Relaxed structures from a DFT study of Al on Ga's site next to Si on Ga's site in InGaZnO4 (P2/m); Ga and Zn ordered in rows

They can include metastable forms, forms that only their symmetry keeps from distorting, and reference structures, such as a clean host or a free molecule. Many lattices were held, and may come from another functional. Learned potentials proposed many of the starting structures, and made any amorphous part.

A supercell with the defect (1 Al, 10 Ga, 12 In, 48 O, 1 Si and 12 Zn atoms, charge +1), relaxed in r2SCAN:
84
Lattice="1.6403 4.7527 -8.5799 1.5974 -6.6892 -8.6074 -9.9304 5.6838 -0.0275" pbc="T T T"
O -5.018 2.829 -16.87
O -1.695 0.839 -15.084
O -6.689 3.757 -14.982
Ga -5.037 2.801 -14.761
Zn -0.049 -0.107 -14.539
O -3.349 -0.062 -12.794
O -5.057 2.808 -12.817
O -6.682 5.652 -12.785
O -1.678 2.83 -12.688
O 1.61 -2.879 -12.575
O -0.022 0.003 -12.575
In -5.026 0.901 -11.696
In -3.384 3.755 -11.744
In -0.057 -1.929 -11.575
In -1.709 0.93 -11.614
In 1.622 0.935 -11.574
In -6.67 3.76 -11.619
O -3.396 1.88 -10.657
O -4.995 4.706 -10.65
O -0.113 -3.872 -10.583
O -1.738 -0.981 -10.591
O -6.652 7.567 -10.631
O -5.04 -0.979 -10.513
O 1.623 -0.969 -10.459
O -6.647 1.845 -10.513
O -0.048 1.948 -10.486
O -1.662 4.729 -10.534
Si -1.701 4.721 -8.862
Zn -3.344 1.936 -8.671
Zn -4.937 4.705 -8.659
Zn -0.061 -3.878 -8.606
Ga -5.03 -0.996 -8.566
Zn -1.709 -0.979 -8.614
Ga -6.659 1.861 -8.571
Ga -0.082 1.925 -8.553
Zn -6.647 7.572 -8.645
O -3.074 3.928 -8.474
Ga -8.31 4.721 -8.549
Ga -3.339 7.524 -8.542
O -3.415 -2.008 -8.381
O 1.544 0.943 -8.362
O -6.662 3.752 -8.367
O -0.318 3.91 -8.433
O -1.73 6.329 -8.449
O -8.264 0.924 -8.3
O -5.02 0.91 -8.344
O -1.681 0.975 -8.252
O 0.001 -1.917 -8.249
O -4.958 6.624 -8.242
O -0.062 1.949 -6.479
O -8.325 4.703 -6.455
O -0.033 -3.837 -6.382
O -5.054 -1.012 -6.448
O -6.711 1.841 -6.43
O -1.631 -0.907 -6.313
O -3.275 2.069 -6.329
O -4.8 4.694 -6.348
O -6.557 7.594 -6.321
Ga -0.016 -1.923 -6.151
Ga -1.681 1.003 -6.152
O -1.797 4.677 -6.169
Zn -3.337 -1.954 -6.101
Ga -8.316 0.9 -6.149
Zn -4.967 0.955 -6.095
Zn -6.595 3.787 -6.059
Ga -4.931 6.605 -6.133
Zn -8.305 6.655 -6.066
Al -3.293 3.819 -5.904
Zn -0.073 3.848 -5.936
O 0.006 -1.948 -4.206
O -1.673 0.972 -4.198
O -4.939 0.94 -4.101
O -6.587 3.805 -4.07
O -3.36 3.801 -4.1
O -8.29 6.644 -4.078
In -1.643 -0.975 -3.17
In -6.637 1.869 -3.093
In -3.323 1.906 -3.069
In -8.283 4.728 -3.067
In -0.005 1.897 -2.975
In -4.984 4.748 -2.969
O -0.064 -0.05 -2.023
O -4.966 2.799 -1.891
Zn -0.045 0.003 -0.037

A supercell with the defect (1 Al, 10 Ga, 12 In, 48 O, 1 Si and 12 Zn atoms, charge +1), relaxed in HSE06:
84
Lattice="1.6403 4.7527 -8.5799 1.5974 -6.6892 -8.6074 -9.9304 5.6838 -0.0275" pbc="T T T"
O -5.012 2.833 -16.874
O -1.704 0.841 -15.083
O -6.676 3.766 -14.971
Ga -5.031 2.805 -14.752
Zn -0.052 -0.102 -14.537
O -3.351 -0.059 -12.79
O -5.054 2.808 -12.808
O -6.681 5.653 -12.776
O -1.678 2.833 -12.671
O 1.611 -2.878 -12.568
O -0.023 0.005 -12.567
In -5.026 0.901 -11.695
In -3.386 3.753 -11.738
In -0.057 -1.928 -11.582
In -1.709 0.928 -11.616
In 1.621 0.935 -11.577
In -6.671 3.76 -11.621
O -3.394 1.876 -10.669
O -4.999 4.704 -10.66
O -0.111 -3.87 -10.598
O -1.738 -0.984 -10.607
O -6.655 7.568 -10.642
O -5.036 -0.98 -10.522
O 1.622 -0.969 -10.467
O -6.648 1.846 -10.523
O -0.046 1.943 -10.488
O -1.663 4.731 -10.531
Si -1.701 4.721 -8.86
Zn -3.34 1.928 -8.678
Zn -4.942 4.71 -8.665
Zn -6.651 7.575 -8.652
Zn -0.053 -3.874 -8.616
Ga -5.032 -0.998 -8.577
Zn -1.709 -0.982 -8.625
Ga -6.661 1.859 -8.583
Ga -0.087 1.914 -8.558
Ga -8.315 4.716 -8.558
O -3.073 3.927 -8.476
O -1.735 6.33 -8.453
Ga -3.349 7.526 -8.549
O -3.423 -2.01 -8.389
O -5.03 0.904 -8.353
O 1.538 0.936 -8.367
O -6.672 3.745 -8.375
O -0.319 3.904 -8.439
O 0.003 -1.914 -8.252
O -8.257 0.93 -8.307
O -1.676 0.971 -8.255
O -4.957 6.629 -8.248
O -0.067 1.942 -6.476
O -8.331 4.7 -6.452
O -0.021 -3.83 -6.371
O -5.057 -1.014 -6.442
O -6.715 1.838 -6.424
O -1.624 -0.905 -6.307
O -3.269 2.063 -6.321
O -4.801 4.703 -6.34
O -6.551 7.602 -6.315
O -1.797 4.678 -6.169
Zn -3.338 -1.95 -6.091
Ga -0.013 -1.92 -6.142
Ga -8.311 0.904 -6.137
Zn -4.972 0.952 -6.085
Ga -1.677 1.001 -6.141
Zn -6.6 3.783 -6.052
Ga -4.93 6.611 -6.126
Zn -8.302 6.653 -6.06
Al -3.291 3.82 -5.905
Zn -0.069 3.844 -5.933
O 0.001 -1.945 -4.197
O -1.675 0.967 -4.189
O -4.94 0.939 -4.083
O -6.59 3.802 -4.057
O -3.36 3.798 -4.099
O -8.288 6.644 -4.067
In -1.643 -0.977 -3.159
In -6.638 1.869 -3.087
In -3.323 1.906 -3.068
In -8.283 4.728 -3.068
In -0.005 1.898 -2.981
In -4.984 4.748 -2.977
O -0.06 -0.046 -2.035
O -4.965 2.801 -1.895
Zn -0.037 0.011 -0.044

A supercell with the defect (1 Al, 10 Ga, 12 In, 48 O, 1 Si and 12 Zn atoms, charge +1), relaxed in PBEsol:
84
Lattice="1.6403 4.7527 -8.5799 1.5974 -6.6892 -8.6074 -9.9304 5.6838 -0.0275" pbc="T T T"
O -5.016 2.829 -16.871
O -1.697 0.845 -15.083
O -6.687 3.756 -14.984
Ga -5.033 2.803 -14.757
Zn -0.051 -0.099 -14.542
O -3.35 -0.056 -12.795
O -5.054 2.81 -12.811
O -6.68 5.652 -12.783
O -1.679 2.832 -12.683
O 1.607 -2.878 -12.581
O -0.023 -0.002 -12.583
In -5.026 0.902 -11.694
In -3.382 3.757 -11.732
In -0.059 -1.93 -11.576
In -1.709 0.928 -11.616
In 1.622 0.934 -11.578
In -6.67 3.761 -11.62
O -3.395 1.878 -10.651
O -0.113 -3.872 -10.583
O -1.74 -0.983 -10.595
O -4.997 4.707 -10.644
O -6.652 7.567 -10.63
O -5.036 -0.981 -10.522
O 1.621 -0.969 -10.462
O -6.651 1.846 -10.516
O -0.047 1.938 -10.486
O -1.679 4.725 -10.512
Si -1.705 4.721 -8.82
Zn -3.341 1.923 -8.67
Zn -4.947 4.713 -8.658
Zn -0.058 -3.874 -8.608
Ga -5.029 -0.997 -8.575
Zn -1.708 -0.982 -8.619
Ga -6.659 1.86 -8.573
Ga -0.082 1.916 -8.553
Ga -8.314 4.719 -8.551
Ga -3.342 7.533 -8.55
Zn -6.649 7.577 -8.647
O -3.412 -2.003 -8.379
O 1.549 0.942 -8.355
O -6.664 3.751 -8.363
O -3.093 3.918 -8.429
O -0.3 3.901 -8.43
O -1.729 6.351 -8.445
O -8.266 0.925 -8.296
O -5.02 0.908 -8.345
O -1.678 0.966 -8.252
O -0.004 -1.918 -8.249
O -4.959 6.631 -8.247
O -0.063 1.945 -6.474
O -8.327 4.703 -6.454
O -0.033 -3.836 -6.381
O -5.051 -1.011 -6.448
O -6.706 1.84 -6.431
O -4.814 4.703 -6.354
O -1.636 -0.913 -6.315
O -3.276 2.05 -6.336
O -6.563 7.596 -6.325
O -1.777 4.689 -6.234
Zn -3.34 -1.952 -6.095
Ga -0.018 -1.923 -6.143
Ga -8.314 0.901 -6.147
Zn -4.969 0.95 -6.092
Ga -1.679 0.994 -6.144
Zn -6.6 3.785 -6.063
Ga -4.934 6.613 -6.134
Zn -8.305 6.652 -6.066
Al -3.285 3.821 -5.951
Zn -0.066 3.844 -5.937
O 0.001 -1.945 -4.198
O -1.675 0.965 -4.189
O -4.939 0.939 -4.099
O -6.59 3.804 -4.077
O -3.343 3.805 -4.125
O -8.291 6.645 -4.081
In -1.649 -0.976 -3.148
In -6.637 1.871 -3.093
In -3.323 1.907 -3.07
In -8.283 4.728 -3.068
In -0.006 1.896 -2.979
In -4.979 4.748 -2.992
O -0.061 -0.048 -2.018
O -4.965 2.807 -1.901
Zn -0.039 0.007 -0.035

A supercell with the defect (1 Al, 10 Ga, 12 In, 48 O, 1 Si and 12 Zn atoms, charge +1), relaxed in RPBE:
84
Lattice="1.6403 4.7527 -8.5799 1.5974 -6.6892 -8.6074 -9.9304 5.6838 -0.0275" pbc="T T T"
O -5.018 2.828 -16.878
O -1.694 0.845 -15.08
O -6.688 3.755 -14.982
Ga -5.034 2.802 -14.756
Zn -0.049 -0.104 -14.545
O -3.346 -0.058 -12.795
O -5.057 2.811 -12.813
O -6.682 5.651 -12.782
O -1.679 2.829 -12.687
O 1.608 -2.881 -12.582
O -0.022 0.002 -12.584
In -5.026 0.901 -11.699
In -3.382 3.757 -11.735
In -0.06 -1.929 -11.579
In -1.709 0.93 -11.611
In 1.623 0.935 -11.571
In -6.67 3.76 -11.617
O -0.118 -3.87 -10.579
O -1.739 -0.983 -10.591
O -3.399 1.88 -10.648
O -4.994 4.708 -10.641
O -6.646 7.567 -10.627
O -5.039 -0.979 -10.521
O 1.619 -0.971 -10.461
O -6.648 1.845 -10.515
O -0.048 1.945 -10.486
O -1.677 4.723 -10.511
Si -1.703 4.721 -8.826
Zn -3.346 1.933 -8.666
Zn -4.94 4.704 -8.655
Zn -0.071 -3.878 -8.602
Ga -5.03 -0.997 -8.577
Zn -1.71 -0.981 -8.615
Ga -6.661 1.858 -8.573
Ga -0.083 1.921 -8.555
Ga -8.314 4.719 -8.552
Zn 1.591 4.75 -8.61
Ga -3.34 7.528 -8.552
Zn -6.648 7.573 -8.644
O -3.411 -2.006 -8.388
O 1.548 0.943 -8.365
O -6.663 3.752 -8.368
O -3.083 3.923 -8.428
O -0.305 3.908 -8.423
O -1.726 6.343 -8.44
O -0.004 -1.919 -8.254
O -8.268 0.924 -8.306
O -5.02 0.908 -8.347
O -1.681 0.968 -8.259
O -4.959 6.627 -8.252
O -0.061 1.947 -6.473
O -0.034 -3.836 -6.377
O -5.051 -1.011 -6.44
O -6.708 1.841 -6.422
O -8.325 4.704 -6.447
O -4.805 4.695 -6.356
O -1.636 -0.91 -6.304
O -3.277 2.063 -6.336
O -6.561 7.592 -6.317
O -1.788 4.683 -6.23
Zn -3.338 -1.954 -6.098
Ga -0.016 -1.923 -6.141
Ga -8.314 0.9 -6.144
Zn -4.962 0.953 -6.097
Ga -1.68 1 -6.144
Zn -6.593 3.789 -6.065
Ga -4.93 6.609 -6.132
Zn -8.307 6.655 -6.064
Al -3.286 3.822 -5.946
Zn -0.07 3.848 -5.938
O 0.007 -1.949 -4.199
O -1.671 0.971 -4.191
O -4.936 0.939 -4.105
O -6.587 3.807 -4.08
O -3.345 3.808 -4.131
O -8.297 6.646 -4.081
In -1.648 -0.974 -3.159
In -6.636 1.87 -3.098
In -3.322 1.908 -3.073
In -8.283 4.728 -3.067
In -0.007 1.897 -2.966
In -4.98 4.748 -2.986
O -0.065 -0.054 -2.014
O -4.964 2.803 -1.902
